Relaxed structures from a DFT study of gaseous MoF5(SMe); name: pentafluoro(methanethiolato)molybdenum

They can include metastable forms and fragments. An ion may have rearranged or come apart. Learned potentials proposed many of the starting structures.

The neutral form of MoF5(SMe) (1 C, 5 F, 3 H, 1 Mo and 1 S atoms, singlet), relaxed in ωB97X-D3(BJ):
11
pbc="F F F"
Mo 0.786 -0.979 0.511
F 1.211 0.44 -0.586
F 1.255 -0.16 2.085
F -0.111 -2.182 1.55
F 2.596 -1.345 0.391
F 0.642 -2.226 -0.829
C -1.266 1.411 -0.709
S -1.305 -0.063 0.315
H -0.594 2.148 -0.274
H -0.93 1.155 -1.713
H -2.283 1.801 -0.741

The cation of MoF5(SMe) (1 C, 5 F, 3 H, 1 Mo and 1 S atoms, charge +1, doublet), relaxed in ωB97X-D3(BJ):
11
pbc="F F F"
Mo 0.745 0.721 1.058
F -0.694 -0.245 1.552
F 1.473 -0.788 0.395
F -0.24 2.207 1.236
F 1.929 1.666 0.1
F 1.573 0.704 2.635
C -1.005 -0.987 -1.418
S -0.467 0.691 -1.223
H -0.127 -1.641 -1.397
H -1.652 -1.251 -0.575
H -1.536 -1.079 -2.363

The anion of MoF5(SMe) (1 C, 5 F, 3 H, 1 Mo and 1 S atoms, charge -1, doublet), relaxed in ωB97X-D3(BJ):
11
pbc="F F F"
Mo 0.393 0.583 1.06
F -0.823 0.56 2.491
F 0.452 -1.301 1.144
F 0.401 2.461 1.013
F 1.67 0.585 -0.328
F 1.834 0.648 2.334
C -0.738 -0.809 -1.632
S -1.348 0.476 -0.514
H 0.214 -0.499 -2.065
H -0.585 -1.736 -1.078
H -1.471 -0.969 -2.425

The neutral form of MoF4(SMe) (1 C, 4 F, 3 H, 1 Mo and 1 S atoms, doublet), relaxed in ωB97X-D3(BJ):
10
pbc="F F F"
Mo 0.098 0.615 1.312
F 1.459 -0.181 2.217
F -1.082 0.193 2.705
F -0.612 2.286 1.209
F 1.309 1.075 -0.056
C -0.16 -0.788 -1.609
S -0.977 -0.821 0.008
H -0.681 -1.519 -2.227
H -0.243 0.202 -2.05
H 0.888 -1.061 -1.508

The cation of MoF4(SMe) (1 C, 4 F, 3 H, 1 Mo and 1 S atoms, charge +1, singlet), relaxed in ωB97X-D3(BJ):
10
pbc="F F F"
Mo 0.218 0.589 1.33
F 1.528 -0.259 2.203
F -0.98 0.175 2.6
F -0.258 2.313 1.358
F 1.314 0.894 -0.068
C -0.286 -0.734 -1.628
S -1.013 -0.703 0.031
H -0.934 -1.412 -2.187
H -0.316 0.265 -2.059
H 0.727 -1.127 -1.58

The anion of MoF4(SMe) (1 C, 4 F, 3 H, 1 Mo and 1 S atoms, charge -1, triplet), relaxed in ωB97X-D3(BJ):
10
pbc="F F F"
Mo -0.134 0.63 1.304
F 1.276 0.224 2.479
F -1.45 0.012 2.639
F -0.973 2.311 1.235
F 1.215 1.311 0.005
C 0.094 -0.884 -1.656
S -0.87 -1.009 -0.121
H -0.585 -0.701 -2.491
H 0.808 -0.068 -1.569
H 0.619 -1.826 -1.826
